Relaxed structures from a DFT study of these cases:
- a 2-atom Sn cluster on bare cubic TaN(100), distorted
- a single Sn adatom on bare cubic TaN(100), distorted
- a 3-atom Sn cluster on bare cubic TaN(100), distorted
- a 4-atom Sn cluster on bare cubic TaN(100), distorted
- a 5-atom Sn cluster on bare cubic TaN(100), distorted
- a 6-atom Sn cluster on bare cubic TaN(100), distorted

They can include metastable forms and reference structures, such as a clean host or a free molecule. Learned potentials proposed many of the starting structures, and made any amorphous part.

A slab (N48Sn4Ta48, net moment 0.1 μB), relaxed in r2SCAN+rVV10 with the first 32 atoms held:
100
Lattice="12.4087 0 0 0 12.4087 0 0 0 23.4" pbc="T T F"
N 0 0 2
N 3.102 0 2
N 6.204 0 2
N 9.307 0 2
Ta 1.551 1.551 2
Ta 4.653 1.551 2
Ta 7.755 1.551 2
Ta 10.858 1.551 2
N 0 3.102 2
N 3.102 3.102 2
N 6.204 3.102 2
N 9.307 3.102 2
Ta 1.551 4.653 2
Ta 4.653 4.653 2
Ta 7.755 4.653 2
Ta 10.858 4.653 2
N 0 6.204 2
N 3.102 6.204 2
N 6.204 6.204 2
N 9.307 6.204 2
Ta 1.551 7.755 2
Ta 4.653 7.755 2
Ta 7.755 7.755 2
Ta 10.858 7.755 2
N 0 9.306 2
N 3.102 9.306 2
N 6.204 9.306 2
N 9.307 9.306 2
Ta 1.551 10.858 2
Ta 4.653 10.858 2
Ta 7.755 10.858 2
Ta 10.858 10.858 2
Ta 9.173 0.006 4.113
N 4.587 1.362 4.112
N 7.757 1.715 4.133
N 1.585 1.753 4.099
Ta 9.431 3.111 4.131
N 1.59 4.477 4.119
N 7.749 4.489 4.091
N 10.849 4.822 4.121
N 4.664 4.855 4.065
Ta 9.137 6.207 4.118
N 4.662 7.563 4.061
N 10.851 7.593 4.125
N 1.596 7.936 4.107
N 7.75 7.926 4.095
Ta 9.432 9.301 4.129
N 1.587 10.667 4.112
N 7.762 10.704 4.149
N 10.849 11.025 4.149
N 4.588 11.055 4.105
Ta 0.142 0.005 4.188
Ta 2.866 0.006 4.166
Ta 6.289 0.001 4.232
N 10.849 1.392 4.176
Ta 3.318 3.126 4.17
Ta 6.041 3.121 4.206
Ta 12.31 3.108 4.245
Ta 0.153 6.207 4.189
Ta 2.933 6.205 4.16
Ta 3.32 9.293 4.17
Ta 6.047 9.294 4.208
Ta 12.317 9.304 4.238
Ta 6.369 6.207 4.296
Ta 7.64 1.438 6.234
Ta 4.766 1.468 6.226
Ta 1.443 1.626 6.217
Ta 10.953 4.544 6.232
Ta 1.422 4.589 6.228
Ta 1.418 7.823 6.223
Ta 10.954 7.864 6.236
Ta 1.442 10.773 6.225
Ta 10.977 10.754 6.239
Ta 4.766 10.939 6.223
Ta 7.642 10.967 6.241
Ta 10.972 1.646 6.25
N 3.033 6.206 6.327
N 9.379 6.207 6.251
N 9.313 0 6.369
N 3.099 3.069 6.391
N 9.314 3.09 6.362
Ta 4.689 4.614 6.373
N 6.045 6.206 6.439
Ta 4.689 7.798 6.37
N 3.098 9.34 6.394
N 9.317 9.32 6.364
N 3.064 12.407 6.368
N 6.274 3.075 6.455
Ta 7.649 4.798 6.451
N 12.379 6.204 6.53
Ta 7.65 7.611 6.455
N 6.276 9.335 6.463
N 12.383 12.407 6.552
N 6.182 0 6.886
N 0.017 3.099 6.874
N 0.012 9.308 6.891
Sn 8.082 6.203 9.068
Sn 5.312 4.641 9.168
Sn 5.311 7.76 9.168
Sn 6.19 6.2 11.364

A slab (N48Sn4Ta48), relaxed in RPBE with the first 32 atoms held:
100
Lattice="12.4087 0 0 0 12.4087 0 0 0 23.4" pbc="T T F"
N 0 0 2
N 3.102 0 2
N 6.204 0 2
N 9.307 0 2
Ta 1.551 1.551 2
Ta 4.653 1.551 2
Ta 7.755 1.551 2
Ta 10.858 1.551 2
N 0 3.102 2
N 3.102 3.102 2
N 6.204 3.102 2
N 9.307 3.102 2
Ta 1.551 4.653 2
Ta 4.653 4.653 2
Ta 7.755 4.653 2
Ta 10.858 4.653 2
N 0 6.204 2
N 3.102 6.204 2
N 6.204 6.204 2
N 9.307 6.204 2
Ta 1.551 7.755 2
Ta 4.653 7.755 2
Ta 7.755 7.755 2
Ta 10.858 7.755 2
N 0 9.306 2
N 3.102 9.306 2
N 6.204 9.306 2
N 9.307 9.306 2
Ta 1.551 10.858 2
Ta 4.653 10.858 2
Ta 7.755 10.858 2
Ta 10.858 10.858 2
N 7.744 4.505 4.121
N 4.669 4.832 4.1
N 4.67 7.577 4.1
N 7.744 7.904 4.121
Ta 0.123 0 4.24
Ta 2.907 0 4.214
Ta 9.195 0 4.165
N 4.609 1.378 4.152
N 10.853 1.403 4.19
N 1.576 1.729 4.151
N 7.76 1.699 4.176
Ta 3.287 3.119 4.218
Ta 9.417 3.113 4.185
N 1.582 4.493 4.157
N 10.848 4.809 4.169
Ta 0.124 6.204 4.242
Ta 2.969 6.204 4.203
Ta 9.151 6.204 4.173
N 10.848 7.6 4.169
N 1.583 7.916 4.157
Ta 3.288 9.289 4.218
Ta 9.417 9.296 4.185
N 1.576 10.679 4.151
N 7.759 10.709 4.176
N 4.609 11.031 4.152
N 10.853 11.005 4.19
Ta 6.287 0 4.259
Ta 6.07 3.124 4.265
Ta 12.322 3.108 4.272
Ta 6.07 9.284 4.264
Ta 12.322 9.3 4.272
Ta 6.342 6.204 4.367
Ta 7.658 1.447 6.314
Ta 4.753 1.474 6.307
Ta 1.457 1.617 6.309
Ta 10.964 1.633 6.322
Ta 1.439 4.586 6.31
Ta 10.954 4.555 6.32
Ta 1.439 7.823 6.31
Ta 10.954 7.853 6.32
Ta 1.457 10.792 6.308
Ta 10.964 10.776 6.322
Ta 4.753 10.934 6.307
Ta 7.658 10.961 6.314
N 3.038 6.204 6.432
N 9.382 6.204 6.357
N 3.06 0 6.488
N 9.331 0 6.474
N 3.106 3.069 6.5
N 9.305 3.09 6.466
Ta 4.691 4.628 6.476
Ta 7.675 4.766 6.548
Ta 7.675 7.643 6.548
Ta 4.691 7.78 6.476
N 3.106 9.339 6.5
N 9.305 9.318 6.466
N 6.265 3.067 6.572
N 6.091 6.204 6.581
N 12.395 6.204 6.642
N 6.265 9.341 6.572
N 12.393 0 6.678
N 6.19 0 6.98
N 0.014 3.093 6.986
N 0.014 9.315 6.986
Sn 8.147 6.204 9.234
Sn 5.311 4.6 9.34
Sn 5.311 7.809 9.34
Sn 6.186 6.204 11.561

A slab (N48Sn5Ta48), relaxed in PBEsol with the first 32 atoms held:
101
Lattice="12.4087 0 0 0 12.4087 0 0 0 23.4" pbc="T T F"
N 0 0 2
N 3.102 0 2
N 6.204 0 2
N 9.307 0 2
Ta 1.551 1.551 2
Ta 4.653 1.551 2
Ta 7.755 1.551 2
Ta 10.858 1.551 2
N 0 3.102 2
N 3.102 3.102 2
N 6.204 3.102 2
N 9.307 3.102 2
Ta 1.551 4.653 2
Ta 4.653 4.653 2
Ta 7.755 4.653 2
Ta 10.858 4.653 2
N 0 6.204 2
N 3.102 6.204 2
N 6.204 6.204 2
N 9.307 6.204 2
Ta 1.551 7.755 2
Ta 4.653 7.755 2
Ta 7.755 7.755 2
Ta 10.858 7.755 2
N 0 9.306 2
N 3.102 9.306 2
N 6.204 9.306 2
N 9.307 9.306 2
Ta 1.551 10.858 2
Ta 4.653 10.858 2
Ta 7.755 10.858 2
Ta 10.858 10.858 2
Ta 0.165 0.011 4.141
N 4.667 1.392 4.118
N 10.865 1.382 4.115
N 1.548 1.728 4.115
N 7.765 1.719 4.11
N 1.537 4.5 4.116
N 7.752 4.493 4.107
N 4.662 4.826 4.11
N 10.874 4.833 4.103
Ta 6.363 6.217 4.145
N 4.661 7.599 4.099
N 10.859 7.593 4.079
N 1.555 7.942 4.108
N 7.766 7.927 4.082
N 1.552 10.695 4.104
N 7.766 10.698 4.091
N 4.668 11.024 4.12
N 10.876 11.04 4.111
Ta 6.371 12.403 4.117
Ta 2.991 0.007 4.183
Ta 3.22 3.11 4.197
Ta 6.08 3.107 4.156
Ta 9.421 3.114 4.213
Ta 12.259 3.104 4.159
Ta 0.157 6.228 4.155
Ta 2.984 6.224 4.184
Ta 9.153 6.216 4.19
Ta 3.249 9.307 4.217
Ta 6.075 9.297 4.168
Ta 9.435 9.304 4.196
Ta 12.251 9.307 4.165
Ta 9.167 12.405 4.228
N 6.14 0.011 6.247
Ta 1.601 1.603 6.204
Ta 4.552 1.641 6.243
Ta 10.84 1.565 6.199
Ta 1.609 4.622 6.206
Ta 4.581 4.588 6.202
Ta 10.846 4.598 6.195
Ta 1.599 7.777 6.196
Ta 1.589 10.837 6.189
Ta 4.568 10.8 6.249
Ta 10.826 10.864 6.203
Ta 7.848 1.516 6.29
Ta 7.805 4.732 6.328
N 6.107 6.171 6.283
Ta 7.783 7.63 6.333
Ta 4.584 7.826 6.302
Ta 10.852 7.822 6.291
N 6.226 9.366 6.312
Ta 7.835 10.941 6.345
N 0.037 0.014 6.426
N 6.2 3.112 6.375
N 0.033 6.2 6.405
N 9.436 6.185 6.375
N 9.266 9.338 6.391
N 3.075 0.012 6.501
N 9.299 3.102 6.545
N 12.407 3.101 6.494
N 3.093 6.204 6.518
N 0.01 9.333 6.46
N 9.405 0.024 6.558
N 3.045 9.317 6.622
N 3.067 3.119 6.693
Sn 6.304 0.309 8.557
Sn 5.981 8.204 8.868
Sn 9.55 8.17 8.914
Sn 7.728 5.957 9.016
Sn 7.707 10.414 9.574

A slab (N48Sn5Ta48), relaxed in PBEsol with the first 32 atoms held:
101
Lattice="12.4087 0 0 0 12.4087 0 0 0 23.4" pbc="T T F"
N 0 0 2
N 3.102 0 2
N 6.204 0 2
N 9.307 0 2
Ta 1.551 1.551 2
Ta 4.653 1.551 2
Ta 7.755 1.551 2
Ta 10.858 1.551 2
N 0 3.102 2
N 3.102 3.102 2
N 6.204 3.102 2
N 9.307 3.102 2
Ta 1.551 4.653 2
Ta 4.653 4.653 2
Ta 7.755 4.653 2
Ta 10.858 4.653 2
N 0 6.204 2
N 3.102 6.204 2
N 6.204 6.204 2
N 9.307 6.204 2
Ta 1.551 7.755 2
Ta 4.653 7.755 2
Ta 7.755 7.755 2
Ta 10.858 7.755 2
N 0 9.306 2
N 3.102 9.306 2
N 6.204 9.306 2
N 9.307 9.306 2
Ta 1.551 10.858 2
Ta 4.653 10.858 2
Ta 7.755 10.858 2
Ta 10.858 10.858 2
N 4.643 1.385 4.112
N 10.86 1.376 4.112
N 1.552 1.716 4.114
N 7.773 1.716 4.128
Ta 3.263 3.102 4.138
Ta 9.458 3.102 4.136
N 1.553 4.488 4.115
N 7.774 4.488 4.128
N 4.642 4.819 4.112
N 10.859 4.828 4.112
N 4.65 7.584 4.116
N 10.856 7.597 4.08
N 1.568 7.931 4.098
N 7.763 7.921 4.114
Ta 3.264 9.306 4.133
Ta 9.469 9.306 4.125
N 1.569 10.682 4.098
N 7.763 10.692 4.114
N 4.649 11.029 4.116
N 10.855 11.016 4.08
Ta 6.322 0.001 4.21
Ta 6.087 3.102 4.175
Ta 12.279 3.102 4.185
Ta 0.125 6.238 4.225
Ta 2.949 6.215 4.173
Ta 6.323 6.203 4.21
Ta 9.175 6.221 4.168
Ta 6.092 9.307 4.178
Ta 12.274 9.307 4.168
Ta 0.124 12.375 4.225
Ta 2.949 12.398 4.173
Ta 9.175 12.392 4.168
Ta 1.52 1.521 6.204
Ta 4.718 1.528 6.204
Ta 7.689 1.493 6.218
Ta 10.915 1.59 6.2
Ta 10.915 4.615 6.2
Ta 1.519 4.683 6.204
Ta 4.718 4.676 6.204
Ta 7.689 4.711 6.218
Ta 4.713 7.708 6.203
Ta 4.714 10.906 6.204
Ta 1.499 7.731 6.308
Ta 7.661 7.652 6.263
Ta 10.945 7.705 6.324
N 3.166 9.306 6.3
N 9.309 9.307 6.269
N 12.398 9.306 6.335
Ta 1.498 10.881 6.308
Ta 10.945 10.909 6.324
Ta 7.661 10.961 6.263
N 9.305 0.036 6.422
N 3.128 3.102 6.403
N 9.301 3.102 6.398
N 9.304 6.168 6.422
N 6.188 9.306 6.448
N 3.105 0.017 6.462
N 0.014 0.058 6.539
N 6.218 3.102 6.538
N 0.013 6.146 6.539
N 3.105 6.187 6.462
N 0.04 3.102 6.564
N 6.169 0.028 6.692
N 6.168 6.177 6.691
Sn 8.798 9.306 8.55
Sn 1.549 9.306 8.922
Sn 11.264 7.68 9.239
Sn 11.264 10.932 9.239
Sn 12.396 9.306 11.343

A slab (N48Sn5Ta48), relaxed in PBEsol with the first 32 atoms held:
101
Lattice="12.4087 0 0 0 12.4087 0 0 0 23.4" pbc="T T F"
N 0 0 2
N 3.102 0 2
N 6.204 0 2
N 9.307 0 2
Ta 1.551 1.551 2
Ta 4.653 1.551 2
Ta 7.755 1.551 2
Ta 10.858 1.551 2
N 0 3.102 2
N 3.102 3.102 2
N 6.204 3.102 2
N 9.307 3.102 2
Ta 1.551 4.653 2
Ta 4.653 4.653 2
Ta 7.755 4.653 2
Ta 10.858 4.653 2
N 0 6.204 2
N 3.102 6.204 2
N 6.204 6.204 2
N 9.307 6.204 2
Ta 1.551 7.755 2
Ta 4.653 7.755 2
Ta 7.755 7.755 2
Ta 10.858 7.755 2
N 0 9.306 2
N 3.102 9.306 2
N 6.204 9.306 2
N 9.307 9.306 2
Ta 1.551 10.858 2
Ta 4.653 10.858 2
Ta 7.755 10.858 2
Ta 10.858 10.858 2
N 4.639 1.379 4.1
N 10.841 1.384 4.102
N 1.586 1.709 4.087
N 7.782 1.722 4.107
Ta 3.248 3.11 4.127
N 1.557 4.493 4.127
N 7.754 4.483 4.102
N 4.677 4.824 4.109
N 10.88 4.805 4.077
Ta 0.165 6.194 4.114
N 4.648 7.585 4.113
N 10.857 7.591 4.104
N 1.573 7.918 4.103
N 7.774 7.917 4.112
N 1.542 10.689 4.11
N 7.742 10.695 4.111
N 4.671 11.027 4.103
N 10.87 11.023 4.113
Ta 0.131 0.032 4.181
Ta 2.95 0.003 4.172
Ta 6.345 0.011 4.176
Ta 9.175 0.005 4.177
Ta 6.061 3.098 4.19
Ta 9.482 3.099 4.187
Ta 12.283 3.083 4.173
Ta 2.964 6.186 4.229
Ta 6.347 6.212 4.173
Ta 9.19 6.184 4.181
Ta 3.239 9.309 4.193
Ta 6.071 9.294 4.162
Ta 9.438 9.314 4.186
Ta 12.275 9.287 4.171
Ta 7.718 1.518 6.194
Ta 4.747 1.567 6.244
Ta 4.694 4.645 6.247
Ta 7.748 4.671 6.194
N 12.346 6.232 6.24
Ta 4.641 7.779 6.206
Ta 7.776 7.778 6.2
Ta 10.781 7.852 6.241
Ta 4.654 10.828 6.193
Ta 7.751 10.842 6.206
Ta 10.797 10.816 6.201
Ta 1.558 10.876 6.194
Ta 1.501 1.482 6.31
N 3.098 3.093 6.267
N 0.113 3.194 6.314
Ta 10.842 4.59 6.308
Ta 1.625 7.714 6.265
Ta 10.961 1.661 6.381
N 9.24 3.061 6.396
Ta 1.625 4.779 6.367
N 0.002 9.31 6.425
N 12.351 12.328 6.399
N 3.132 12.39 6.423
N 9.298 0.013 6.456
N 6.25 3.122 6.501
N 3.208 6.232 6.535
N 6.231 6.232 6.504
N 9.29 6.211 6.451
N 3.099 9.32 6.542
N 6.192 9.298 6.532
N 6.202 12.366 6.528
N 9.255 9.335 6.594
Sn 3.191 2.869 8.584
Sn 12.316 6.371 8.579
Sn 0.311 1.332 9.069
Sn 10.647 3.483 9.052
Sn 1.033 4.124 10.076

A slab (N48Sn5Ta48), relaxed in PBEsol with the first 32 atoms held:
101
Lattice="12.4087 0 0 0 12.4087 0 0 0 23.4" pbc="T T F"
N 0 0 2
N 3.102 0 2
N 6.204 0 2
N 9.307 0 2
Ta 1.551 1.551 2
Ta 4.653 1.551 2
Ta 7.755 1.551 2
Ta 10.858 1.551 2
N 0 3.102 2
N 3.102 3.102 2
N 6.204 3.102 2
N 9.307 3.102 2
Ta 1.551 4.653 2
Ta 4.653 4.653 2
Ta 7.755 4.653 2
Ta 10.858 4.653 2
N 0 6.204 2
N 3.102 6.204 2
N 6.204 6.204 2
N 9.307 6.204 2
Ta 1.551 7.755 2
Ta 4.653 7.755 2
Ta 7.755 7.755 2
Ta 10.858 7.755 2
N 0 9.306 2
N 3.102 9.306 2
N 6.204 9.306 2
N 9.307 9.306 2
Ta 1.551 10.858 2
Ta 4.653 10.858 2
Ta 7.755 10.858 2
Ta 10.858 10.858 2
Ta 9.137 0.024 4.142
N 4.657 1.391 4.074
N 10.873 1.383 4.077
N 1.558 1.742 4.111
Ta 9.449 3.082 4.133
N 1.558 4.489 4.113
N 7.772 4.502 4.082
N 4.676 4.837 4.101
N 10.836 4.826 4.102
N 4.67 7.583 4.12
N 10.866 7.583 4.111
N 1.556 7.92 4.123
N 7.768 7.934 4.137
Ta 3.251 9.293 4.148
Ta 9.482 9.306 4.106
N 1.568 10.697 4.12
N 7.78 10.694 4.077
N 4.64 11.027 4.087
N 10.864 11.032 4.115
Ta 0.119 0.013 4.23
Ta 2.965 0.026 4.166
Ta 6.377 0.022 4.151
N 7.759 1.707 4.171
Ta 3.27 3.109 4.155
Ta 6.088 3.095 4.154
Ta 12.264 3.102 4.196
Ta 0.123 6.21 4.208
Ta 2.971 6.215 4.157
Ta 6.364 6.205 4.232
Ta 9.139 6.219 4.18
Ta 6.097 9.313 4.204
Ta 12.276 9.314 4.21
Ta 1.51 1.498 6.201
Ta 1.518 4.674 6.201
Ta 4.651 4.702 6.183
Ta 10.95 4.663 6.191
Ta 1.517 7.701 6.222
Ta 4.701 7.744 6.202
Ta 10.961 7.75 6.229
N 9.302 9.298 6.243
Ta 4.637 10.783 6.172
Ta 1.535 10.87 6.2
N 6.13 0.013 6.327
Ta 4.693 1.578 6.306
Ta 10.869 1.582 6.296
N 6.21 3.101 6.31
N 9.316 3.132 6.271
Ta 7.697 4.674 6.312
Ta 7.687 7.714 6.284
Ta 10.987 10.78 6.278
Ta 7.705 10.999 6.285
N 9.364 12.393 6.264
N 3.09 3.119 6.407
N 9.336 6.21 6.4
N 0.053 3.106 6.52
N 3.094 6.208 6.519
N 3.112 9.28 6.464
N 6.208 9.322 6.483
N 3.093 12.392 6.451
N 6.165 6.21 6.592
N 0.094 9.278 6.568
N 0.001 12.386 6.555
N 0.013 6.192 6.658
Ta 7.766 1.518 6.793
Sn 9.241 9.414 8.543
Sn 9.858 1.647 9.032
Sn 7.74 3.538 9.044
Sn 5.668 1.586 9.071
Sn 7.83 12.04 9.134

A slab (N48Sn5Ta48), relaxed in PBEsol with the first 32 atoms held:
101
Lattice="12.4087 0 0 0 12.4087 0 0 0 23.4" pbc="T T F"
N 0 0 2
N 3.102 0 2
N 6.204 0 2
N 9.307 0 2
Ta 1.551 1.551 2
Ta 4.653 1.551 2
Ta 7.755 1.551 2
Ta 10.858 1.551 2
N 0 3.102 2
N 3.102 3.102 2
N 6.204 3.102 2
N 9.307 3.102 2
Ta 1.551 4.653 2
Ta 4.653 4.653 2
Ta 7.755 4.653 2
Ta 10.858 4.653 2
N 0 6.204 2
N 3.102 6.204 2
N 6.204 6.204 2
N 9.307 6.204 2
Ta 1.551 7.755 2
Ta 4.653 7.755 2
Ta 7.755 7.755 2
Ta 10.858 7.755 2
N 0 9.306 2
N 3.102 9.306 2
N 6.204 9.306 2
N 9.307 9.306 2
Ta 1.551 10.858 2
Ta 4.653 10.858 2
Ta 7.755 10.858 2
Ta 10.858 10.858 2
N 4.665 1.383 4.089
N 10.864 1.379 4.116
N 1.521 1.719 4.123
N 7.771 1.723 4.103
Ta 3.255 3.088 4.135
Ta 6.042 3.109 4.118
Ta 12.251 3.107 4.145
N 1.544 4.482 4.073
N 7.771 4.491 4.087
N 4.645 4.772 4.125
N 10.863 4.842 4.103
Ta 6.328 6.173 4.135
N 4.66 7.589 4.072
N 10.878 7.586 4.114
N 1.551 7.937 4.08
N 7.718 7.915 4.109
Ta 12.27 9.313 4.148
N 1.559 10.693 4.122
N 7.733 10.683 4.126
N 4.65 11.037 4.114
N 10.863 11.023 4.122
Ta 6.34 0.013 4.167
Ta 9.433 3.125 4.2
Ta 0.18 6.215 4.183
Ta 2.982 6.202 4.163
Ta 9.162 6.201 4.227
Ta 3.241 9.279 4.226
Ta 6.027 9.299 4.156
Ta 9.423 9.297 4.187
Ta 0.156 12.407 4.165
Ta 9.181 12.404 4.206
Ta 2.984 0.034 4.258
Ta 7.836 1.462 6.202
Ta 10.803 1.532 6.195
N 6.211 3.112 6.241
Ta 10.82 4.622 6.19
Ta 7.828 7.736 6.205
Ta 10.797 7.754 6.194
Ta 4.609 10.832 6.205
Ta 10.793 10.84 6.208
Ta 1.623 10.901 6.21
Ta 7.83 10.877 6.21
Ta 1.586 1.495 6.279
Ta 4.636 1.575 6.316
N 3.154 3.149 6.274
Ta 1.595 4.722 6.263
Ta 7.76 4.691 6.312
N 3.245 6.096 6.264
N 6.188 6.168 6.272
Ta 1.578 7.672 6.302
Ta 4.628 7.74 6.303
N 12.37 3.08 6.362
N 12.348 6.203 6.407
N 6.229 9.33 6.388
N 12.394 9.302 6.402
N 6.23 12.37 6.431
N 9.294 3.081 6.522
N 3.068 9.305 6.52
N -0.001 12.389 6.465
N 9.341 6.195 6.574
N 9.297 9.301 6.606
N 3.141 12.397 6.588
N 9.34 12.389 6.652
Ta 4.697 4.612 7
Sn 2.334 3.316 8.881
Sn 2.366 6.209 8.875
Sn 5.033 2.43 9.128
Sn 6.833 4.633 9.148
Sn 5.123 6.895 9.093

A slab (N48Sn5Ta48), relaxed in PBEsol with the first 32 atoms held:
101
Lattice="12.4087 0 0 0 12.4087 0 0 0 23.4" pbc="T T F"
N 0 0 2
N 3.102 0 2
N 6.204 0 2
N 9.307 0 2
Ta 1.551 1.551 2
Ta 4.653 1.551 2
Ta 7.755 1.551 2
Ta 10.858 1.551 2
N 0 3.102 2
N 3.102 3.102 2
N 6.204 3.102 2
N 9.307 3.102 2
Ta 1.551 4.653 2
Ta 4.653 4.653 2
Ta 7.755 4.653 2
Ta 10.858 4.653 2
N 0 6.204 2
N 3.102 6.204 2
N 6.204 6.204 2
N 9.307 6.204 2
Ta 1.551 7.755 2
Ta 4.653 7.755 2
Ta 7.755 7.755 2
Ta 10.858 7.755 2
N 0 9.306 2
N 3.102 9.306 2
N 6.204 9.306 2
N 9.307 9.306 2
Ta 1.551 10.858 2
Ta 4.653 10.858 2
Ta 7.755 10.858 2
Ta 10.858 10.858 2
Ta 0.186 0 4.137
Ta 6.358 0 4.118
N 4.679 1.391 4.128
N 10.9 1.384 4.127
N 1.552 1.73 4.113
N 7.762 1.718 4.118
Ta 6.082 3.119 4.146
N 1.553 4.488 4.103
N 7.767 4.492 4.088
N 4.663 4.823 4.11
N 10.873 4.825 4.069
Ta 0.161 6.204 4.121
Ta 6.372 6.204 4.132
N 4.664 7.585 4.11
N 10.872 7.583 4.068
N 1.553 7.92 4.103
N 7.767 7.917 4.087
Ta 6.082 9.289 4.146
N 1.552 10.678 4.113
N 7.762 10.69 4.118
N 4.68 11.017 4.128
N 10.9 11.024 4.127
Ta 3 0 4.184
Ta 9.217 0 4.202
Ta 3.218 3.114 4.223
Ta 9.445 3.135 4.233
Ta 12.255 3.125 4.165
Ta 2.958 6.204 4.197
Ta 9.182 6.204 4.203
Ta 3.218 9.294 4.222
Ta 9.445 9.273 4.233
Ta 12.255 9.284 4.165
Ta 1.623 1.547 6.198
Ta 7.821 1.485 6.199
Ta 10.785 1.543 6.216
Ta 4.579 1.586 6.213
Ta 4.608 4.579 6.198
Ta 4.607 7.829 6.198
Ta 4.579 10.823 6.213
Ta 1.623 10.861 6.198
Ta 7.821 10.924 6.199
Ta 10.785 10.866 6.216
Ta 10.8 4.547 6.322
Ta 1.675 4.598 6.266
Ta 7.838 4.736 6.329
N 0.015 6.204 6.253
N 6.16 6.204 6.309
N 9.444 6.204 6.349
Ta 7.838 7.673 6.329
Ta 1.675 7.81 6.266
Ta 10.8 7.861 6.322
N 0.034 0 6.399
N 6.196 0 6.403
N 0.021 3.051 6.397
N 6.207 3.077 6.394
N 6.207 9.331 6.394
N 0.021 9.357 6.397
N 9.228 3.055 6.509
N 3.175 6.204 6.471
N 9.228 9.354 6.508
N 3.127 0 6.594
N 9.334 0 6.652
N 3.108 3.072 6.668
N 3.108 9.337 6.668
Sn 0.542 6.204 8.538
Sn 7.847 6.204 8.944
Sn 10.52 4.561 9.231
Sn 10.519 7.848 9.231
Sn 9.404 6.205 11.342

A slab (N48Sn5Ta48, net moment 0.3 μB), relaxed in r2SCAN+rVV10 with the first 32 atoms held:
101
Lattice="12.4087 0 0 0 12.4087 0 0 0 23.4" pbc="T T F"
N 0 0 2
N 3.102 0 2
N 6.204 0 2
N 9.307 0 2
Ta 1.551 1.551 2
Ta 4.653 1.551 2
Ta 7.755 1.551 2
Ta 10.858 1.551 2
N 0 3.102 2
N 3.102 3.102 2
N 6.204 3.102 2
N 9.307 3.102 2
Ta 1.551 4.653 2
Ta 4.653 4.653 2
Ta 7.755 4.653 2
Ta 10.858 4.653 2
N 0 6.204 2
N 3.102 6.204 2
N 6.204 6.204 2
N 9.307 6.204 2
Ta 1.551 7.755 2
Ta 4.653 7.755 2
Ta 7.755 7.755 2
Ta 10.858 7.755 2
N 0 9.306 2
N 3.102 9.306 2
N 6.204 9.306 2
N 9.307 9.306 2
Ta 1.551 10.858 2
Ta 4.653 10.858 2
Ta 7.755 10.858 2
Ta 10.858 10.858 2
Ta 2.931 0.024 4.14
Ta 9.128 0.03 4.144
N 4.645 1.388 4.066
N 10.882 1.388 4.072
N 1.573 1.763 4.109
Ta 9.454 3.076 4.126
N 1.57 4.484 4.146
N 7.775 4.507 4.086
N 10.823 4.839 4.111
N 4.655 4.872 4.101
Ta 2.935 6.233 4.145
N 10.862 7.581 4.136
N 1.552 7.957 4.116
Ta 9.492 9.31 4.094
N 7.777 10.696 4.067
N 10.858 11.046 4.14
N 4.646 11.057 4.065
Ta 6.394 0.037 4.153
N 7.757 1.72 4.17
Ta 3.305 3.126 4.158
Ta 6.073 3.112 4.17
Ta 0.128 6.215 4.227
Ta 9.113 6.232 4.151
N 4.656 7.586 4.155
N 7.759 7.955 4.157
Ta 3.273 9.315 4.16
Ta 6.085 9.321 4.248
N 1.56 10.693 4.168
Ta 0.126 0.023 4.274
Ta 12.263 3.111 4.252
Ta 6.356 6.214 4.281
Ta 12.262 9.325 4.27
Ta 1.48 1.472 6.21
Ta 1.496 4.645 6.223
Ta 10.976 4.618 6.208
Ta 4.691 4.709 6.191
Ta 1.502 7.682 6.22
Ta 4.733 7.733 6.235
N 9.279 9.304 6.231
Ta 4.644 10.752 6.169
Ta 1.506 10.855 6.238
N 6.139 0.034 6.323
N 9.36 0.012 6.252
Ta 4.741 1.601 6.334
Ta 10.867 1.611 6.338
N 6.24 3.096 6.324
N 9.303 3.142 6.262
Ta 7.673 4.689 6.345
Ta 7.659 7.72 6.311
Ta 10.976 7.792 6.258
Ta 10.997 10.743 6.33
Ta 7.716 11.039 6.297
N 3.106 3.115 6.391
N 9.329 6.212 6.352
N 3.092 12.393 6.409
N 3.089 6.199 6.483
N 3.12 9.271 6.466
N 6.222 9.336 6.536
N 0.082 3.086 6.61
N 12.377 12.372 6.603
N 6.16 6.213 6.697
N 12.398 6.191 6.677
N 0.132 9.265 6.655
Ta 7.779 1.543 6.907
Sn 9.238 9.424 8.55
Sn 5.664 1.605 9.133
Sn 9.867 1.692 9.099
Sn 7.733 3.587 9.112
Sn 7.851 12.049 9.195
